Relaxed structures: amorphous Al69Ti31 oxide

A learned potential made each cell by melting and quenching, and DFT then relaxed it at 0 K.

A cell of the glass, with its volume free (Al26O63Ti12), relaxed in r2SCAN+rVV10:
101
Lattice="10.3265 0 0 0 10.3265 0 0 0 10.3265" pbc="T T T"
Al 4.024 9.716 0.03
O 9.639 8.311 0.118
Al 0.306 1.953 0.171
Ti 5.782 3.747 0.222
O 8.982 2.596 0.319
O 2.836 5.738 0.731
O 0.755 0.362 0.795
O 1.755 2.738 0.828
Al 7.049 6.396 0.763
O 6.95 8.193 0.768
Al 8.971 4.359 0.998
O 7.24 4.619 0.953
O 1.553 8.052 1.144
O 4.302 8.334 1.159
O 3.585 0.56 1.307
Al 7.446 1.29 1.368
O 6.062 2.399 1.53
Al 3.011 7.25 1.632
O 6.076 0.017 1.661
Ti 3.066 4.082 1.708
O 8.726 6.274 1.681
Ti 10.149 7.565 1.793
O 4.703 4.537 2.241
Ti 1.965 0.923 2.337
Ti 5.883 8.49 2.341
Al 4.88 1.313 2.356
O 6.118 6.661 2.529
O 9.306 3.896 2.645
O 8.596 1.12 2.743
O 9.843 8.943 2.78
O 3.344 2.28 2.952
O 2.035 4.482 3.211
O 0.3 6.407 3.255
O 3.054 6.963 3.335
O 0.913 2.123 3.521
Al 9.509 2.452 3.533
Ti 8.808 5.67 3.618
O 1.85 10.054 3.647
Al 5.443 5.358 3.694
O 7.182 9.239 3.683
Al 8.767 9.901 3.666
O 4.715 8.992 3.938
O 5.587 1.235 4.065
O 7.055 4.593 4.17
Al 1.738 6.1 4.22
Ti 2.259 3.128 4.56
O 8.268 6.999 4.586
Al 5.966 9.956 4.695
O 4.511 4.017 4.766
Al 3.663 7.917 4.885
O 4.734 6.456 5.114
Al 1.003 9.398 5.123
Al 5.073 2.433 5.245
O 8.884 2.404 5.166
O 9.512 4.923 5.225
O 9.575 10.005 5.241
O 1.803 7.761 5.3
O 3.439 1.898 5.579
O 2.266 4.958 5.575
Ti 7.715 3.855 5.753
Al 3.98 5.162 6.044
O 1.124 2.434 6.166
Al 8.951 6.374 6.169
O 6.41 2.77 6.288
O 6.564 9.816 6.347
O 3.885 8.807 6.598
O 1.658 10.076 6.648
Al 9.798 2.093 6.672
O 7.492 5.426 6.772
O 9.08 8.015 6.767
Al 2.382 1.343 6.885
Al 8.385 9.658 6.863
Al 5.393 9.014 7.479
O 8.808 0.933 7.578
O 9.03 3.377 7.711
O 4.63 4.988 7.655
O 9.998 5.984 7.673
O 5.945 7.403 7.715
Al 2.333 8.67 7.734
Ti 6.387 5.848 8.226
O 3.272 1.656 8.306
O 2.98 7.056 8.425
Ti 0.21 4.44 8.492
O 0.67 8.426 8.481
O 7.954 8.981 8.522
O 2.117 4.425 8.621
Ti 9.277 7.595 8.68
O 0.725 2.339 8.849
Al 8.127 2.107 8.901
O 6.659 3.119 9.14
Ti 3.512 5.602 9.179
O 5.353 9.658 9.158
Al 2.522 2.781 9.358
O 7.856 6.382 9.365
O 2.619 9.501 9.372
Al 6.988 9.46 9.88
O 7.663 0.726 10.048
O 5.436 5.721 9.982
O 10.177 4.878 10.144
Al 0.999 9.124 10.13
O 3.919 3.535 10.251

A cell of the glass, with its volume free (Al26O63Ti12), relaxed in r2SCAN+rVV10:
101
Lattice="10.2299 0 0 0 10.2299 0 0 0 10.2299" pbc="T T T"
Al 6.809 6.579 0.332
O 5.159 5.855 0.428
O 4.481 3.228 0.474
O 6.551 8.309 0.527
O 1.527 2.528 0.644
O 9.537 8.553 0.741
Al 7.951 9.478 0.844
O 9.713 4.542 0.983
O 3.965 10.204 1.001
Al 2.567 9.117 1.11
Al 0.363 1.154 1.163
O 2.735 5.114 1.209
O 6.622 2.783 1.418
Al 8.004 4.048 1.427
Al 0.924 5.614 1.47
O 8.882 0.682 1.68
O 7.452 5.71 1.76
O 6.593 0.013 1.912
O 3.554 7.877 1.859
O 1.209 9.906 1.891
Ti 5.201 8.971 2.109
Al 1.911 3.136 2.231
Ti 4.298 6.116 2.192
Al 5.022 3.048 2.253
O 0.935 7.164 2.465
Al 10.135 8.672 2.457
O 5.718 7.247 2.737
O 0.583 2.047 2.829
Ti 7.428 1.381 2.861
O 3.406 2.499 2.879
O 8.354 3.1 2.955
O 1.04 4.511 3.038
O 8.461 8.167 2.971
O 4.949 4.599 3.139
Al 7.48 6.662 3.314
O 5.712 1.919 3.546
O 4.589 9.702 3.736
O 3.251 6.101 3.858
Ti 9.759 3.742 3.97
Al 1.778 6.98 4.035
O 8.663 5.459 4.085
Al 0.582 0.94 4.212
O 10.159 9.511 4.18
Ti 4.089 1.522 4.45
O 7.715 0.397 4.478
Al 8.283 8.899 4.62
O 2.188 1.297 4.829
O 6.931 7.665 4.818
Al 3.989 4.851 4.907
O 2.284 8.484 4.853
O 9.682 2.039 5.039
O 0.495 6.744 5.183
Al 3.952 8.964 5.226
O 4.326 3.078 5.535
O 9.971 4.204 5.789
Al 9.282 5.804 5.778
O 5.398 5.361 5.882
O 4.048 0.359 6.042
Al 7.679 1.275 6.075
O 2.61 5.067 6.146
O 9.024 8.342 6.156
Ti 0.694 8.407 6.176
O 7.126 2.887 6.301
Al 6.215 6.935 6.282
O 4.544 7.834 6.427
Al 5.696 3.773 6.617
O 7.791 6.035 6.684
O 6.601 0.131 6.849
Ti 2.441 1.059 6.821
Al 9.886 2.735 6.784
O 1.17 10.061 6.877
O 1.37 2.464 7.123
O 9.025 1.201 7.236
O 1.939 7.57 7.339
Ti 1.847 5.617 7.591
O 10.078 6.004 7.622
Al 8.496 7.302 7.793
O 6.756 7.908 7.812
Al 3.56 7.905 8.023
O 5.232 3.911 8.367
O 9.792 8.558 8.353
Ti 6.373 9.613 8.38
Al 9.457 0.104 8.514
O 9.957 3.456 8.514
O 3.525 6.237 8.597
O 2.88 1.376 8.695
O 4.466 9.265 8.685
O 2.261 4.148 8.86
Al 1.376 2.482 9.067
O 5.712 1.199 9.293
Ti 9.406 4.978 9.353
O 8.146 6.432 9.383
O 7.917 10.08 9.371
Al 4.097 0.53 9.579
O 0.286 0.967 9.578
Ti 6.098 2.929 9.709
Ti 3.754 4.77 9.739
Al 0.461 7.963 9.744
O 7.704 3.925 9.824
O 2.089 8.588 9.774
O 0.659 6.228 9.999

A cell of the glass, with its volume free (Al26O63Ti12), relaxed in r2SCAN+rVV10:
101
Lattice="10.2146 0 0 0 10.2146 0 0 0 10.2146" pbc="T T T"
O 5.568 1.192 0.077
O 4.101 3.753 0.149
O 6.789 4.323 0.105
O 1.204 4.383 0.136
O 3.125 1.086 0.307
Ti 2.467 2.777 0.337
Al 5.655 2.986 0.474
Ti 9.61 7.084 0.669
Ti 4.225 7.24 0.835
Al 6.563 5.74 1.188
Al 2.916 9.643 1.347
O 6.782 9.639 1.323
O 9.206 1.816 1.4
O 1.227 9.943 1.409
O 9.198 8.748 1.526
O 7.993 6.668 1.714
O 0.583 6.511 1.801
Al 1.006 4.733 1.858
Al 5.704 0.732 1.986
O 4.986 6.044 1.988
O 1.923 3.047 2.073
O 2.963 7.876 2.101
O 5.865 2.493 2.164
O 4.183 10.101 2.473
O 9.612 4.335 2.588
Ti 7.649 8.43 2.72
Ti 0.144 9.629 2.739
Al 9.559 2.585 3.039
O 6.886 4.903 3.025
O 2.226 5.248 3.068
O 5.942 7.917 3.412
O 0.205 1.066 3.531
Al 8.512 5.437 3.514
Al 2.135 6.986 3.511
Al 6.281 3.329 3.729
O 4.573 4.258 3.664
O 6.136 0.397 3.75
Al 5.229 6.057 3.792
O 8.52 9.657 3.822
O 8.002 2.378 3.913
Ti 2.927 3.684 3.858
O 1.128 8.543 3.873
Al 4.936 9.316 3.888
O 8.341 7.13 4.135
O 2.868 1.802 4.259
O 3.758 7.035 4.5
Al 7.608 0.791 4.594
O 0.495 3.18 4.61
Ti 1.303 1.494 5.028
O 1.136 6.451 5.075
O 8.556 4.925 5.265
O 5.926 3.131 5.437
O 6.021 5.916 5.422
Al 0.783 8.184 5.639
O 4.553 9.384 5.621
O 2.841 4.118 5.726
Al 9.552 3.648 5.909
Ti 7.667 6.848 5.91
O 0.794 10.038 6.008
Al 3.922 7.77 6.105
O 7.044 0.725 6.298
Al 1.664 5.33 6.311
O 9.367 2.032 6.59
Al 6.121 4.459 6.589
O 9.528 7.756 6.642
O 6.829 8.214 6.619
O 2.008 1.904 6.742
O 2.262 8.059 6.675
Al 5.473 0.125 6.83
Al 3.543 2.933 7.066
O 0.331 4.464 7.133
Al 7.825 1.895 7.382
O 4.472 1.427 7.605
O 7.337 3.559 7.604
O 4.689 4.302 7.638
Ti 1.198 0.565 7.717
O 7.089 5.976 7.735
O 4.484 7.423 7.733
O 2.371 5.919 7.811
Al 6.224 7.567 8.347
O 2.581 9.848 8.338
Ti 9.407 8.326 8.368
O 2.527 3.485 8.521
O 5.615 9.604 8.486
Ti 2.569 7.7 8.554
O 9.856 10.069 8.555
Al 0.704 3.797 8.748
Al 7.905 4.726 8.894
Al 3.555 4.911 8.866
O 7.785 1.171 9.035
Al 4.132 0.349 9.172
O 7.764 8.527 9.156
O 0.939 1.92 9.279
O 9.201 3.436 9.267
O 0.752 7.804 9.325
O 8.999 6.069 9.494
Al 6.844 10.032 9.766
Ti 9.394 1.697 9.892
O 3.202 6.33 9.912
O 5.893 6.951 10.084
O 3.787 8.895 10.149

A cell of the glass, with its volume free (Al26O63Ti12), relaxed in r2SCAN+rVV10:
101
Lattice="10.2914 0 0 0 10.2914 0 0 0 10.2914" pbc="T T T"
O 0.446 1.249 0.014
O 8.617 5.802 0.053
O 7.349 2.715 0.25
O 4.705 3.373 0.156
Al 3.597 7.362 0.196
O 6.101 5.294 0.405
O 2.112 2.948 0.777
O 9.856 3.348 0.808
O 3.569 5.82 1.042
O 2.457 8.418 1.147
Al 2.248 4.648 1.347
Al 0.61 8.337 1.411
Al 3.218 10.009 1.425
Ti 9.617 5.18 1.549
O 7.108 7.882 1.451
Al 6.626 9.69 1.473
Al 0.902 1.884 1.629
Al 8.43 2.463 1.642
Ti 4.971 4.569 1.804
O 0.078 6.746 1.845
O 4.891 9.629 1.905
O 7.694 0.77 1.955
O 1.88 0.523 2.218
O 8.319 4.014 2.547
O 9.81 9.158 2.535
O 0.969 4.599 2.607
O 9.77 1.697 2.718
O 3.463 4.046 2.756
O 5.979 5.735 2.897
O 5.862 3.31 3.134
Ti 8.962 0.126 3.356
O 4.079 1.119 3.536
O 6.97 9.253 3.508
Ti 6.747 7.376 3.593
Al 7.116 4.582 3.687
Al 4.714 9.597 3.683
O 4.938 7.729 3.833
O 8.233 6.077 3.896
O 2.967 9.131 3.93
O 1.71 2.455 4.015
Ti 2.079 0.604 4.169
Ti 4.419 2.74 4.169
Ti 1.708 4.257 4.266
O 2.331 6.172 4.434
O 0.535 10.13 4.681
Ti 3.358 7.481 4.947
O 8.339 0.15 5.181
Al 9.359 5.956 5.234
O 3.335 3.899 5.316
O 5.203 9.857 5.334
O 0.03 4.435 5.367
O 6.696 4.546 5.463
Al 6.886 9.451 5.523
O 9.918 7.525 5.645
O 6.953 7.633 5.585
O 5.356 2.112 5.699
O 2.847 0.795 5.894
Al 0.588 8.926 5.934
O 4.521 6.531 6.221
O 2.209 8.295 6.35
O 8.155 2.54 6.456
Al 4.563 0.65 6.602
O 0.272 1.676 6.743
Al 6.431 3.091 6.71
Al 9.775 3.238 6.663
Al 3.649 4.99 6.673
Ti 6.391 5.875 6.76
O 8.426 5.924 6.774
Al 8.697 0.75 6.86
O 6.948 10.083 7.235
Al 1.995 1.47 7.328
Al 8.959 7.68 7.32
O 9.683 9.36 7.262
O 5.161 4.434 7.378
O 2.182 5.246 7.461
O 4.49 9.427 7.789
O 3.848 1.706 7.882
Al 2.857 8.823 7.918
O 1.732 10.163 8.205
O 9.811 3.912 8.321
O 10.095 6.723 8.347
O 6.327 2.415 8.361
O 7.386 7.712 8.427
O 7.114 5.02 8.453
O 1.871 2.713 8.593
Al 8.878 5.377 8.578
Al 6.078 9.077 8.57
O 8.78 0.954 8.672
Al 1.425 6.136 8.694
O 2.605 7.453 9.012
Ti 0.054 10.247 9.143
Al 7.258 1.353 9.398
Al 6.25 3.815 9.55
Ti 3.46 2.219 9.615
Al 0.641 3.323 9.671
O 5.225 7.741 9.804
O 6.567 10.115 9.98
O 1.181 5.112 10.169
O 10.224 8.843 10.161
O 3.529 0.614 10.285
Ti 6.924 6.851 10.252

A cell of the glass, with its volume free (Al26O61Ti11), relaxed in r2SCAN+rVV10:
98
Lattice="10.2364 0 0 0 10.2364 0 0 0 10.2364" pbc="T T T"
O 0.531 2.641 0.543
O 3.163 2.289 0.638
O 6.047 2.958 0.619
Al 7.278 4.712 0.659
O 1.42 0.012 0.801
O 8.06 6.436 0.874
O 4.491 8.521 0.971
O 8.252 0.695 1.169
O 3.382 5.418 1.341
Al 0.93 8.65 1.369
O 8.358 3.518 1.471
O 0.329 5.202 1.512
Al 1.811 1.612 1.623
O 5.606 0.852 1.693
Al 7.139 2.014 1.693
Al 4.496 2.215 1.798
O 6.168 5.368 1.807
Ti 10.079 3.547 2.128
O 1.902 7.506 2.179
Al 5.286 9.485 2.217
Al 6.964 6.905 2.346
Ti 1.844 5.727 2.448
O 9.702 8.548 2.351
O 6.909 8.734 2.357
Al 8.361 9.742 2.489
O 0.313 1.593 2.682
Al 4.651 5.318 2.69
O 1.729 3.666 2.838
O 3.141 1.389 2.874
O 4.503 3.555 2.95
O 7.063 2.173 3.387
O 5.354 6.876 3.389
O 8.153 6.796 3.778
Al 9.795 7.461 3.786
O 4.519 9.559 3.847
O 3.266 5.378 3.96
O 0.627 6.098 4.033
O 8.781 0.026 4.096
O 9.522 3.584 4.122
Ti 3.003 3.348 4.182
O 1.593 9.776 4.319
Ti 0.463 1.048 4.418
Al 3.296 0.585 4.529
Al 7.823 3.181 4.5
Al 4.789 7.989 4.596
O 6.763 4.621 4.788
O 1.88 1.96 4.952
O 4.303 2.086 5.14
Al 0.188 4.769 5.135
O 3.185 7.629 5.232
O 10.028 8.28 5.347
Ti 7.348 6.136 5.398
O 1.825 4.342 5.638
Al 2.758 5.896 5.709
O 6.211 7.889 5.673
Al 9.039 9.69 5.718
Ti 1.706 8.587 5.92
O 7.606 2.229 5.983
Al 5.799 2.066 6.07
O 9.041 5.351 6.098
O 9.913 0.957 6.182
O 3.002 10.04 6.288
O 5.607 0.352 6.556
O 4.245 5.576 6.627
O 1.544 6.758 6.759
Al 6.438 9.067 6.974
O 8.038 9.651 7.077
O 5.806 3.37 7.292
O 7.048 6.037 7.288
Al 8.663 1.674 7.359
O 0.899 8.905 7.683
Ti 4.117 0.106 7.752
Ti 5.431 5.164 7.825
O 9.419 3.368 7.894
Al 8.529 5.052 7.876
O 5.202 8.822 8.221
Al 0.948 7.169 8.415
O 1.915 1.595 8.536
O 7.384 1.54 8.727
O 4.604 1.604 8.678
O 9.565 6.315 8.673
O 9.768 0.865 8.877
Al 6.106 2.795 9.039
Ti 0.61 2.89 9.009
O 2.989 9.497 9.019
O 1.986 4.104 9.099
O 7.281 4.411 9.14
Ti 1.148 10.092 9.104
Al 3.272 2.677 9.187
O 4.422 4.044 9.173
O 4.906 6.361 9.301
O 2.464 6.849 9.346
Ti 4.106 7.998 9.585
O 7.899 8.833 9.635
Al 8.212 0.272 9.669
Al 3.32 5.337 9.805
Al 8.853 7.443 9.923
O 0.309 8.23 9.986
